Relaxed structures from a DFT study of these cases:
- HfCl4 adsorbed on a full inhibitor layer of butanethiol (bound by BuSH → C4H9S* + ½ H2; 5.7 per nm²) on bare Ru(0001)
- the reaction HfCl4 → HfCl3* + Cl* at a full inhibitor layer of butanethiol (bound by BuSH → C4H9S* + ½ H2; 5.7 per nm²) on bare Ru(0001)
- the reaction [C4H9S]* + HfCl4 → Cl* + [C4H9S]HfCl3 at a full inhibitor layer of butanethiol (bound by BuSH → C4H9S* + ½ H2; 5.7 per nm²) on bare Ru(0001)
- HfCl4 adsorbed on a full inhibitor layer of butanethiol (bound by BuSH → C4H9S* + ½ H2; 5.7 per nm²), less one molecule per cell, on bare Ru(0001)
- the reaction HfCl4 → HfCl3* + Cl* at a full inhibitor layer of butanethiol (bound by BuSH → C4H9S* + ½ H2; 5.7 per nm²), less one molecule per cell, on bare Ru(0001)
- the reaction [C4H9S]* + HfCl4 → Cl* + [C4H9S]HfCl3 at a full inhibitor layer of butanethiol (bound by BuSH → C4H9S* + ½ H2; 5.7 per nm²), less one molecule per cell, on bare Ru(0001)

They can include metastable forms and reference structures, such as a clean host or a free molecule. Learned potentials proposed many of the starting structures, and made any amorphous part.

A slab (C32Cl4H72HfRu100S8), relaxed in r2SCAN+rVV10 with the first 50 atoms held:
217
Lattice="13.485 0 0 -6.7425 11.6784 0 0 0 30" pbc="T T F"
Ru 0 1.557 6
Ru 2.697 1.557 6
Ru 5.394 1.557 6
Ru 8.091 1.557 6
Ru 10.788 1.557 6
Ru -1.349 3.893 6
Ru 1.348 3.893 6
Ru 4.045 3.893 6
Ru 6.742 3.893 6
Ru 9.439 3.893 6
Ru -2.697 6.229 6
Ru 0 6.229 6
Ru 2.697 6.229 6
Ru 5.394 6.229 6
Ru 8.091 6.229 6
Ru -4.046 8.564 6
Ru -1.349 8.564 6
Ru 1.348 8.564 6
Ru 4.045 8.564 6
Ru 6.742 8.564 6
Ru -5.394 10.9 6
Ru -2.697 10.9 6
Ru 0 10.9 6
Ru 2.697 10.9 6
Ru 5.394 10.9 6
Ru 1.348 0.779 8.126
Ru 4.045 0.779 8.126
Ru 6.742 0.779 8.126
Ru 9.439 0.779 8.126
Ru 12.136 0.779 8.126
Ru 0 3.114 8.126
Ru 2.697 3.114 8.126
Ru 5.394 3.114 8.126
Ru 8.091 3.114 8.126
Ru 10.788 3.114 8.126
Ru -1.349 5.45 8.126
Ru 1.348 5.45 8.126
Ru 4.045 5.45 8.126
Ru 6.742 5.45 8.126
Ru 9.439 5.45 8.126
Ru -2.697 7.786 8.126
Ru 0 7.786 8.126
Ru 2.697 7.786 8.126
Ru 5.394 7.786 8.126
Ru 8.091 7.786 8.126
Ru -4.046 10.121 8.126
Ru -1.349 10.121 8.126
Ru 1.348 10.121 8.126
Ru 4.045 10.121 8.126
Ru 6.742 10.121 8.126
Ru 5.388 1.559 10.237
Ru 8.093 1.554 10.244
Ru 10.789 1.561 10.234
Ru -1.358 3.891 10.246
Ru 1.36 3.883 10.25
Ru 6.738 3.899 10.248
Ru -2.704 6.241 10.236
Ru -0.008 6.225 10.232
Ru 5.401 6.237 10.247
Ru -4.046 8.57 10.236
Ru 4.054 8.564 10.234
Ru -2.701 10.905 10.233
Ru 0.005 10.906 10.248
Ru 2.704 10.904 10.234
Ru 0.007 1.544 10.258
Ru 2.683 1.563 10.261
Ru 4.042 3.888 10.254
Ru 9.447 3.897 10.255
Ru 2.697 6.232 10.26
Ru 8.094 6.23 10.252
Ru -1.354 8.557 10.256
Ru 1.356 8.555 10.254
Ru 6.744 8.565 10.261
Ru -5.387 10.908 10.253
Ru 5.395 10.901 10.261
Ru 1.352 0.774 12.304
Ru 4.029 0.762 12.314
Ru 6.784 0.777 12.315
Ru 9.456 0.768 12.302
Ru 0.018 3.114 12.315
Ru 5.406 3.099 12.317
Ru 10.787 3.099 12.329
Ru 8.089 3.16 12.311
Ru -1.352 5.443 12.303
Ru 4.046 5.416 12.312
Ru 9.424 5.424 12.325
Ru 1.325 5.47 12.299
Ru 6.742 5.468 12.278
Ru -2.695 7.764 12.327
Ru 0.002 7.798 12.323
Ru 2.706 7.77 12.33
Ru 5.429 7.768 12.341
Ru 8.071 7.791 12.332
Ru -4.039 10.136 12.311
Ru -1.34 10.115 12.303
Ru 1.349 10.135 12.316
Ru 4.048 10.123 12.313
Ru 6.761 10.161 12.287
Ru 12.18 0.748 12.35
Ru 2.695 3.141 12.368
S 5.371 1.495 14.033
S 4.069 8.584 14.023
S 0.008 9.328 14.046
S 10.727 1.545 14.089
S -0.143 4.61 14.063
S -4.096 8.619 14.066
S 3.609 4.316 14.317
S 8.612 4.38 14.285
H 7.045 6.213 14.756
H -4.348 11.388 14.914
H -5.93 10.683 15.035
H 6.352 4.622 15.141
C 7.252 5.237 15.216
H 1.835 5.767 15.178
H 8.681 1.523 15.317
C 9.688 1.207 15.6
H 3.646 1.816 15.611
H -1.629 3.628 15.603
C 2.798 5.419 15.554
H -2.231 6.041 15.602
H 3.465 6.28 15.609
C -4.982 10.785 15.579
H 5.047 10.792 15.564
H 9.699 0.119 15.692
C 4.636 1.367 15.721
C -0.866 4.397 15.734
C -4.352 9.419 15.738
C 4.036 8.926 15.839
H 4.517 0.295 15.903
H 1.38 1.8 15.919
C 0.007 9.086 15.87
H 3.022 9.289 16.031
H -0.161 1.005 16.127
H 0.746 8.305 16.068
H -0.987 8.693 16.103
H 6.079 9.493 16.133
H -0.297 11.178 16.149
H -0.653 6.461 16.247
H -3.355 9.47 16.19
C -1.433 5.693 16.27
H 4.167 7.968 16.345
H -4.969 8.728 16.322
C 5.085 9.94 16.252
H -0.067 4.003 16.369
H 5.529 3.121 16.547
H 1.338 10.661 16.455
C 0.805 1.177 16.612
C 0.291 10.38 16.607
H 10.198 2.982 16.666
C 7.695 5.412 16.658
H 8.637 5.974 16.682
H 6.458 1.656 16.829
C 10.178 1.904 16.849
C 5.44 2.058 16.798
H 2.075 3.828 16.807
C 2.679 4.737 16.902
C -5.222 11.537 16.88
H 11.204 1.597 17.078
H 7.914 4.426 17.091
H 6.46 7.118 17.09
H 3.669 4.409 17.239
H 2.477 0.046 17.383
H 5.7 5.581 17.447
H 0.636 1.745 17.531
C 6.652 6.124 17.511
H 1.096 6.016 17.596
H -5.81 10.921 17.571
H 10.687 4.835 17.691
C -1.957 5.535 17.694
H -3.165 7.334 17.684
C 4.888 10.409 17.695
H 3.856 10.756 17.814
H 8.294 2.084 17.86
H 5.52 11.283 17.873
C 9.271 1.626 18.047
C 2.067 5.655 17.956
H 9.087 0.549 18.133
H 3.724 2.218 18.084
H 2.698 6.545 18.07
C -0.012 10.296 18.102
C 4.771 1.907 18.163
H -1.071 10.039 18.241
H -1.181 5.08 18.323
C -2.398 6.857 18.301
H 4.754 0.844 18.437
H -1.56 7.556 18.379
H 0.716 8.277 18.482
H 0.118 11.291 18.541
H 4.576 8.454 18.61
H 6.242 9.028 18.669
C 5.198 9.344 18.738
H 1.923 9.537 18.72
C 0.863 9.296 18.847
H 5.483 3.776 18.983
C 7.094 6.245 18.964
H 7.999 6.852 19.043
C 5.467 2.715 19.247
H 1.23 4.098 19.205
H 10.023 3.229 19.302
C 1.892 4.964 19.3
H -2.813 6.723 19.302
C 9.849 2.152 19.353
H 6.504 2.393 19.38
H 7.322 5.261 19.383
H 10.807 1.673 19.572
H 6.327 6.705 19.59
H 2.85 4.601 19.683
Cl -4.174 9.457 19.7
H 5.03 9.719 19.75
H 0.646 9.298 19.917
H 1.462 5.633 20.048
H 9.18 1.961 20.195
H 4.964 2.62 20.211
Cl 1.993 1.389 20.531
Hf -3.717 11.125 21.218
Cl -1.435 11.409 21.384
Cl -4.542 10.52 23.28

A slab (C32Cl4H72HfRu100S8), relaxed in r2SCAN+rVV10 with the first 50 atoms held:
217
Lattice="13.485 0 0 -6.7425 11.6784 0 0 0 30" pbc="T T F"
Ru 0 1.557 6
Ru 2.697 1.557 6
Ru 5.394 1.557 6
Ru 8.091 1.557 6
Ru 10.788 1.557 6
Ru -1.349 3.893 6
Ru 1.348 3.893 6
Ru 4.045 3.893 6
Ru 6.742 3.893 6
Ru 9.439 3.893 6
Ru -2.697 6.229 6
Ru 0 6.229 6
Ru 2.697 6.229 6
Ru 5.394 6.229 6
Ru 8.091 6.229 6
Ru -4.046 8.564 6
Ru -1.349 8.564 6
Ru 1.348 8.564 6
Ru 4.045 8.564 6
Ru 6.742 8.564 6
Ru -5.394 10.9 6
Ru -2.697 10.9 6
Ru 0 10.9 6
Ru 2.697 10.9 6
Ru 5.394 10.9 6
Ru 1.348 0.779 8.126
Ru 4.045 0.779 8.126
Ru 6.742 0.779 8.126
Ru 9.439 0.779 8.126
Ru 12.136 0.779 8.126
Ru 0 3.114 8.126
Ru 2.697 3.114 8.126
Ru 5.394 3.114 8.126
Ru 8.091 3.114 8.126
Ru 10.788 3.114 8.126
Ru -1.349 5.45 8.126
Ru 1.348 5.45 8.126
Ru 4.045 5.45 8.126
Ru 6.742 5.45 8.126
Ru 9.439 5.45 8.126
Ru -2.697 7.786 8.126
Ru 0 7.786 8.126
Ru 2.697 7.786 8.126
Ru 5.394 7.786 8.126
Ru 8.091 7.786 8.126
Ru -4.046 10.121 8.126
Ru -1.349 10.121 8.126
Ru 1.348 10.121 8.126
Ru 4.045 10.121 8.126
Ru 6.742 10.121 8.126
Ru 5.393 1.559 10.237
Ru 8.101 1.551 10.242
Ru 10.795 1.56 10.249
Ru -1.354 3.878 10.23
Ru 6.735 3.896 10.244
Ru 9.435 3.904 10.236
Ru -2.704 6.223 10.211
Ru 0 6.219 10.221
Ru 2.696 6.218 10.242
Ru -4.05 8.554 10.246
Ru -1.338 8.559 10.229
Ru 1.35 8.555 10.235
Ru 4.049 8.564 10.241
Ru -2.702 10.902 10.23
Ru 0.003 10.909 10.246
Ru 2.708 10.912 10.243
Ru 0.006 1.55 10.283
Ru 2.683 1.57 10.262
Ru 1.353 3.87 10.266
Ru 4.039 3.892 10.257
Ru 5.401 6.244 10.252
Ru 8.099 6.253 10.269
Ru 6.741 8.563 10.26
Ru -5.399 10.897 10.262
Ru 5.409 10.909 10.268
Ru 4.087 0.79 12.285
Ru 6.797 0.781 12.317
Ru 9.441 0.765 12.284
Ru 5.404 3.107 12.313
Ru 8.088 3.142 12.294
Ru 10.77 3.083 12.312
Ru -1.33 5.426 12.26
Ru 4.049 5.43 12.306
Ru 6.759 5.443 12.288
Ru 9.423 5.432 12.32
Ru 1.313 5.477 12.31
Ru -2.632 7.719 12.269
Ru -0.009 7.802 12.309
Ru 2.682 7.768 12.287
Ru 5.388 7.77 12.342
Ru -4.02 10.112 12.291
Ru -1.328 10.112 12.29
Ru 1.353 10.136 12.31
Ru 4.017 10.136 12.323
Ru 6.739 10.137 12.311
Ru 1.41 0.741 12.392
Ru 12.084 0.761 12.407
Ru -0.017 3.128 12.398
Ru 2.694 3.158 12.38
Ru 8.1 7.784 12.489
S 5.426 1.533 14.045
S -3.746 8.476 14.045
S 3.746 8.643 14.088
S -0.029 9.317 14.063
S 8.506 4.408 14.23
S -0.138 4.743 14.153
S 11.202 1.961 14.302
S 3.596 4.34 14.291
Cl 6.803 8.761 14.335
Cl 2.119 0.107 14.622
Hf 0.176 1.558 14.776
H 8.969 1.615 15.132
H 7.015 6.138 15.145
H -2.307 4.796 15.246
H -1.512 6.375 15.174
H 2.711 6.366 15.249
H 6.316 4.521 15.282
C 7.234 5.1 15.408
C 9.959 1.389 15.539
C -1.376 5.329 15.457
H 10.092 0.311 15.622
C 2.745 5.331 15.591
H 3.812 2.004 15.7
H 1.731 4.952 15.677
C 4.743 1.436 15.75
H 8.53 7.453 15.848
C -4.035 8.034 15.829
C -0.353 8.921 15.838
C 3.254 8.996 15.844
H 4.483 0.383 15.883
H -1.405 8.63 15.866
H 3.003 10.058 15.852
H 2.351 8.416 16.045
H -3.203 7.383 16.102
H 0.257 8.044 16.066
H -0.615 10.968 16.343
Cl 6.014 11.549 16.276
H 5.303 9.128 16.429
H -4.978 9.877 16.366
H -3.241 9.887 16.591
Cl 1.24 2.63 16.652
H 5.846 3 16.719
H 10.089 3.174 16.726
C -4.139 9.266 16.705
C -0.083 10.105 16.747
H 0.981 10.36 16.722
H 6.602 1.415 16.832
C 7.833 4.978 16.802
H 8.832 5.426 16.791
H 4.482 5.625 16.808
H 4.551 7.6 16.84
C 4.384 8.68 16.807
C 5.639 1.935 16.858
C 10.248 2.098 16.852
C -0.898 5.159 16.881
C 3.496 5.161 16.896
H 7.978 3.919 17.042
H 0.109 5.573 16.989
H 11.303 1.953 17.103
H -0.818 4.098 17.123
H 3.667 4.095 17.077
H 6.773 6.671 17.599
H -2.848 5.488 17.742
H -1.824 6.913 17.737
H 8.347 1.816 17.825
H 2.426 6.773 17.846
C 7.005 5.64 17.896
C -1.819 5.828 17.898
H 9.467 0.487 18.043
C 9.399 1.58 18.006
H 6.045 5.127 17.986
C 2.73 5.745 18.078
H 3.794 10.26 18.136
C 4.948 1.708 18.203
H 3.984 2.229 18.202
H 1.808 5.17 18.208
C -4.355 8.925 18.176
C 4.13 9.22 18.212
H -1.588 9.588 18.198
C -0.525 9.854 18.19
H 4.704 0.645 18.297
H 8.208 8.342 18.269
H 0.253 7.827 18.376
H -3.547 8.282 18.545
H 6.168 9.785 18.64
H -5.216 10.861 18.628
H 3.322 8.66 18.691
H -0.441 10.795 18.744
C 0.281 8.782 18.906
H 1.327 9.082 18.992
C -4.458 10.183 19.029
H -3.51 10.727 19.042
C 5.382 9.168 19.078
C 7.712 5.628 19.244
H 8.675 6.141 19.19
H 5.764 8.148 19.164
C 9.844 2.172 19.336
H 6.033 3.216 19.322
H 9.813 3.264 19.304
C -1.395 5.521 19.328
H 4.431 6.332 19.293
H 6.723 1.599 19.45
C 5.783 2.155 19.393
C 3.528 5.724 19.374
H -1.433 4.447 19.52
H -0.371 5.852 19.515
H 10.872 1.878 19.564
H 7.902 4.604 19.576
H 3.834 4.705 19.625
H -0.101 8.606 19.914
H 7.114 6.12 20.015
H -2.044 6.018 20.053
H 5.186 9.536 20.088
H -4.722 9.947 20.062
H 9.208 1.844 20.161
H 2.942 6.111 20.211
H 5.248 2.002 20.333

A slab (C32Cl4H72HfRu100S8), relaxed in r2SCAN+rVV10 with the first 50 atoms held:
217
Lattice="13.485 0 0 -6.7425 11.6784 0 0 0 30" pbc="T T F"
Ru 0 1.557 6
Ru 2.697 1.557 6
Ru 5.394 1.557 6
Ru 8.091 1.557 6
Ru 10.788 1.557 6
Ru -1.349 3.893 6
Ru 1.348 3.893 6
Ru 4.045 3.893 6
Ru 6.742 3.893 6
Ru 9.439 3.893 6
Ru -2.697 6.229 6
Ru 0 6.229 6
Ru 2.697 6.229 6
Ru 5.394 6.229 6
Ru 8.091 6.229 6
Ru -4.046 8.564 6
Ru -1.349 8.564 6
Ru 1.348 8.564 6
Ru 4.045 8.564 6
Ru 6.742 8.564 6
Ru -5.394 10.9 6
Ru -2.697 10.9 6
Ru 0 10.9 6
Ru 2.697 10.9 6
Ru 5.394 10.9 6
Ru 1.348 0.779 8.126
Ru 4.045 0.779 8.126
Ru 6.742 0.779 8.126
Ru 9.439 0.779 8.126
Ru 12.136 0.779 8.126
Ru 0 3.114 8.126
Ru 2.697 3.114 8.126
Ru 5.394 3.114 8.126
Ru 8.091 3.114 8.126
Ru 10.788 3.114 8.126
Ru -1.349 5.45 8.126
Ru 1.348 5.45 8.126
Ru 4.045 5.45 8.126
Ru 6.742 5.45 8.126
Ru 9.439 5.45 8.126
Ru -2.697 7.786 8.126
Ru 0 7.786 8.126
Ru 2.697 7.786 8.126
Ru 5.394 7.786 8.126
Ru 8.091 7.786 8.126
Ru -4.046 10.121 8.126
Ru -1.349 10.121 8.126
Ru 1.348 10.121 8.126
Ru 4.045 10.121 8.126
Ru 6.742 10.121 8.126
Ru 0.008 1.543 10.243
Ru 2.71 1.582 10.234
Ru 8.09 1.56 10.246
Ru 10.801 1.571 10.245
Ru -1.359 3.883 10.24
Ru 4.06 3.891 10.219
Ru 9.435 3.902 10.249
Ru 0.004 6.212 10.224
Ru 2.684 6.234 10.247
Ru 5.4 6.242 10.237
Ru -4.05 8.55 10.243
Ru -1.35 8.556 10.24
Ru 1.348 8.556 10.239
Ru 4.042 8.565 10.234
Ru -5.407 10.889 10.239
Ru -2.687 10.907 10.236
Ru 0.005 10.908 10.236
Ru 2.702 10.911 10.222
Ru 5.412 1.574 10.292
Ru 1.351 3.874 10.255
Ru 6.724 3.868 10.286
Ru -2.688 6.23 10.252
Ru 8.108 6.244 10.25
Ru 6.741 8.56 10.303
Ru 5.411 10.891 10.258
Ru 1.435 0.75 12.318
Ru 4.034 0.761 12.289
Ru 6.771 0.803 12.332
Ru 9.449 0.758 12.264
Ru 12.099 0.769 12.339
Ru 2.698 3.119 12.321
Ru 10.796 3.073 12.336
Ru 8.145 3.159 12.335
Ru 1.311 5.443 12.333
Ru 4.036 5.437 12.256
Ru 9.463 5.425 12.334
Ru -1.341 5.469 12.268
Ru 6.749 5.474 12.262
Ru -2.658 7.745 12.319
Ru -0.011 7.793 12.308
Ru 2.663 7.756 12.314
Ru -4.029 10.123 12.259
Ru -1.333 10.132 12.301
Ru 1.347 10.144 12.307
Ru 4.017 10.15 12.286
Ru 0.005 3.158 12.368
Ru 5.366 7.793 12.403
Ru 8.11 7.768 12.436
Ru 6.743 10.186 12.363
Ru 5.467 3.079 12.623
S -3.88 8.615 14.042
S 3.855 8.689 14.035
S 0.026 9.319 14.049
S 3.926 4.087 14.051
Cl 6.651 6.872 14.242
S 11.332 1.796 14.313
S 9.08 4.195 14.293
S 6.562 1.877 14.369
S 0.529 4.249 14.392
Cl 2.673 0.59 14.472
Hf 0.323 1.522 14.604
H -1.135 5.947 14.856
Cl 6.702 10.638 14.879
H 9.903 0.015 15.109
H -1.72 4.331 15.295
H 5.201 0.146 15.373
H 9.2 1.623 15.367
C -0.863 5.005 15.354
C 10.11 1.025 15.472
H 4.474 1.744 15.547
H 6.97 4.398 15.476
H 3.093 5.679 15.543
C 5.403 1.188 15.629
C 8.002 4.656 15.724
C 3.857 4.913 15.707
H 1.041 8.002 15.746
H 4.825 5.408 15.813
C -4.281 8.233 15.804
C 0.143 8.625 15.753
C 3.89 9.189 15.82
H 4.445 10.124 15.796
H 8.079 5.733 15.854
H -0.731 7.977 15.854
H 8.114 8.215 15.851
H -3.892 7.223 15.966
H 2.846 9.395 16.067
H 5.373 7.704 16.301
H -4.062 10.237 16.543
H 2.624 3.419 16.634
H -0.725 10.356 16.61
H 1.02 10.375 16.624
C -0.421 5.218 16.792
H 0.437 5.901 16.819
C 4.54 8.216 16.788
C -3.73 9.227 16.805
H -2.635 9.228 16.784
C 0.151 9.73 16.787
H 11.617 0.488 16.906
C 10.682 1.056 16.878
H 8.258 2.881 16.905
C 3.51 4.014 16.871
C 5.971 1.339 17.025
Cl 0.627 1.648 17.041
C 8.475 3.948 16.977
H 6.924 0.807 17.109
H 10.961 2.087 17.129
H 4.328 3.316 17.059
H 9.564 4.032 17.058
H 3.827 7.445 17.091
H 6.194 2.395 17.215
H -0.072 4.262 17.198
H -1.824 6.767 17.345
H -2.433 5.14 17.534
C -1.542 5.759 17.674
H 5.882 9.624 17.689
H 2.749 11.151 17.712
C 9.743 0.512 17.947
H 8.799 1.065 17.933
H 2.482 5.581 17.922
H -1.922 11.441 17.93
H 4.025 1.311 17.955
H 1.539 7.589 18.041
C 5.078 8.952 18.015
C 5.001 0.83 18.087
C 3.249 4.828 18.137
H 6.739 4.447 18.157
C 7.832 4.534 18.23
H 8.152 8.836 18.168
C -4.238 8.863 18.201
C 0.125 9.233 18.232
H 8.046 5.61 18.267
H 4.155 5.382 18.409
H -0.757 8.597 18.378
H 4.301 9.597 18.437
H -3.914 7.845 18.45
H 2.263 9.111 18.552
H 6.31 7.293 18.675
C 1.379 8.479 18.652
H -0.013 10.098 18.889
H 1.88 3.42 19.047
C -1.165 5.771 19.15
C 5.58 7.996 19.088
H -4.112 10.849 19.056
C 10.362 0.594 19.336
C 2.791 3.964 19.305
H -0.267 6.368 19.324
C -3.793 9.83 19.289
H 11.313 0.057 19.373
H -2.705 9.835 19.395
C 5.513 1.068 19.5
H 8.116 2.795 19.496
C 8.326 3.867 19.506
H -0.956 4.757 19.499
H 4.757 7.41 19.503
H 10.563 1.632 19.608
H 3.551 3.226 19.569
H 9.408 3.99 19.61
H 6.486 0.591 19.653
H 5.646 2.136 19.693
H 1.321 8.156 19.694
H -1.967 6.183 19.768
H 6.059 8.532 19.91
H 9.702 0.17 20.097
H 2.591 4.57 20.191
H 4.824 0.675 20.25
H -4.218 9.555 20.256
H 7.855 4.291 20.395

A slab (C32H72Ru100S8), relaxed in r2SCAN+rVV10 with the first 50 atoms held:
212
Lattice="13.485 0 0 -6.7425 11.6784 0 0 0 27.5" pbc="T T F"
Ru 0 1.557 6
Ru 2.697 1.557 6
Ru 5.394 1.557 6
Ru 8.091 1.557 6
Ru 10.788 1.557 6
Ru -1.349 3.893 6
Ru 1.348 3.893 6
Ru 4.045 3.893 6
Ru 6.742 3.893 6
Ru 9.439 3.893 6
Ru -2.697 6.229 6
Ru 0 6.229 6
Ru 2.697 6.229 6
Ru 5.394 6.229 6
Ru 8.091 6.229 6
Ru -4.046 8.564 6
Ru -1.349 8.564 6
Ru 1.348 8.564 6
Ru 4.045 8.564 6
Ru 6.742 8.564 6
Ru -5.394 10.9 6
Ru -2.697 10.9 6
Ru 0 10.9 6
Ru 2.697 10.9 6
Ru 5.394 10.9 6
Ru 1.348 0.779 8.126
Ru 4.045 0.779 8.126
Ru 6.742 0.779 8.126
Ru 9.439 0.779 8.126
Ru 12.136 0.779 8.126
Ru 0 3.114 8.126
Ru 2.697 3.114 8.126
Ru 5.394 3.114 8.126
Ru 8.091 3.114 8.126
Ru 10.788 3.114 8.126
Ru -1.349 5.45 8.126
Ru 1.348 5.45 8.126
Ru 4.045 5.45 8.126
Ru 6.742 5.45 8.126
Ru 9.439 5.45 8.126
Ru -2.697 7.786 8.126
Ru 0 7.786 8.126
Ru 2.697 7.786 8.126
Ru 5.394 7.786 8.126
Ru 8.091 7.786 8.126
Ru -4.046 10.121 8.126
Ru -1.349 10.121 8.126
Ru 1.348 10.121 8.126
Ru 4.045 10.121 8.126
Ru 6.742 10.121 8.126
Ru 0.007 1.546 10.242
Ru 8.092 1.558 10.236
Ru 10.799 1.565 10.245
Ru -1.36 3.889 10.247
Ru 4.051 3.893 10.225
Ru 9.44 3.899 10.247
Ru -2.695 6.239 10.242
Ru -0.002 6.224 10.226
Ru 2.704 6.239 10.248
Ru 5.407 6.23 10.238
Ru 8.097 6.229 10.24
Ru -4.045 8.569 10.225
Ru -1.359 8.564 10.246
Ru 4.049 8.572 10.23
Ru 0.005 10.901 10.234
Ru 2.704 10.913 10.23
Ru 5.398 10.895 10.245
Ru 2.699 1.564 10.254
Ru 5.396 1.579 10.271
Ru 1.359 3.887 10.256
Ru 6.719 3.876 10.278
Ru 1.362 8.564 10.251
Ru 6.745 8.567 10.252
Ru -5.39 10.904 10.264
Ru -2.702 10.907 10.262
Ru 1.353 0.777 12.299
Ru 3.998 0.767 12.291
Ru 6.74 0.801 12.31
Ru 9.456 0.764 12.273
Ru -0.001 3.133 12.311
Ru 2.673 3.087 12.341
Ru 8.119 3.145 12.323
Ru 10.791 3.056 12.333
Ru 9.431 5.43 12.32
Ru -1.315 5.451 12.289
Ru 1.31 5.504 12.308
Ru 4.056 5.453 12.276
Ru 6.754 5.495 12.281
Ru -2.691 7.762 12.326
Ru -0.004 7.816 12.303
Ru 2.707 7.772 12.335
Ru 5.438 7.771 12.342
Ru 8.075 7.772 12.319
Ru -1.348 10.142 12.31
Ru 1.343 10.138 12.316
Ru 4.041 10.139 12.316
Ru 6.742 10.165 12.285
Ru 12.137 0.768 12.36
Ru -4.056 10.183 12.363
Ru 5.416 3.069 12.621
S 3.812 4.098 14.047
S -4.063 8.535 14.015
S 4.124 8.608 14.05
S 0.057 9.308 14.062
S 0.129 4.623 14.162
S 11.437 1.886 14.301
S 8.78 4.322 14.284
S 6.333 1.749 14.362
H 9.141 1.662 15.096
H 6.527 4.35 15.135
H -1.448 6.242 15.075
H 10.009 0.115 15.172
H 4.059 1.344 15.171
H -2.063 4.586 15.178
H 7.22 5.986 15.188
H -1.704 11.548 15.184
C -1.187 5.216 15.348
C 5.044 0.937 15.42
C 10.088 1.186 15.366
C 7.418 4.929 15.389
H 5.17 10.125 15.546
H 2.912 5.655 15.562
C 3.54 4.779 15.748
H 1.395 8.195 15.679
C 0.4 8.644 15.748
C 4.41 9.358 15.722
H 9.285 7.034 15.831
C -4.493 8.085 15.751
H 7.901 8.151 15.798
H -0.334 7.849 15.902
H 3.468 9.855 15.975
H 4.52 5.118 16.092
H 1.901 3.518 16.284
H 5.671 7.786 16.467
H -0.658 10.269 16.613
C 2.878 3.799 16.693
H -2.754 8.89 16.732
H -4.127 9.988 16.671
H 1.081 10.458 16.668
C 10.469 1.498 16.806
H 3.466 2.882 16.754
C 7.835 4.671 16.828
C -0.686 5.105 16.773
C 4.82 8.385 16.807
C -3.847 8.94 16.819
C 0.273 9.729 16.797
C 5.439 1.216 16.861
H 10.575 2.587 16.904
H 8.158 3.626 16.919
H 0.257 5.656 16.881
H 6.459 0.85 17.023
H 11.458 1.074 17.024
H 5.495 2.301 17.011
H -0.466 4.055 16.997
H 4.003 7.682 17.006
H 8.709 5.286 17.076
H -1.946 6.687 17.488
H 8.463 1.375 17.569
H 5.872 4.295 17.611
H 3.482 0.894 17.712
H -2.644 5.088 17.66
H 6.363 5.97 17.7
C 9.459 1.001 17.832
C 6.725 4.945 17.832
C -1.709 5.651 17.763
H -2.197 11.192 17.823
H 2.653 11.585 17.785
C 4.521 0.604 17.909
H 6.101 9.716 17.911
H 2.187 5.346 18.025
H 1.69 7.574 17.992
C 2.712 4.387 18.094
C 5.182 9.145 18.086
H 8.095 8.449 18.226
C -4.294 8.461 18.201
C 0.256 9.19 18.226
H -3.981 7.419 18.336
H -0.606 8.521 18.343
H 4.407 9.894 18.287
H 3.7 4.613 18.514
H 2.401 9.102 18.507
H 0.964 3.221 18.623
C 1.529 8.454 18.619
H 0.088 10.027 18.913
C 1.952 3.453 19.027
C 9.82 1.437 19.246
H 2.486 2.509 19.156
C -1.228 5.596 19.207
H 6.159 7.53 19.166
C 4.929 1.024 19.315
H 9.87 2.528 19.311
C 7.169 4.725 19.27
H -0.28 6.128 19.325
C 5.342 8.242 19.302
C -3.771 9.311 19.35
H -4.12 10.343 19.263
H 4.864 2.11 19.431
H 7.507 3.696 19.418
H -2.679 9.333 19.363
H 5.965 0.738 19.518
H 10.799 1.046 19.538
H -1.067 4.564 19.526
H 8.001 5.387 19.529
H 4.43 7.666 19.48
H 1.494 8.117 19.657
H -1.953 6.048 19.888
H 9.088 1.092 19.979
H 1.815 3.898 20.015
H 6.358 4.914 19.977
H 4.299 0.566 20.081
H 5.556 8.821 20.202
H -4.109 8.923 20.313
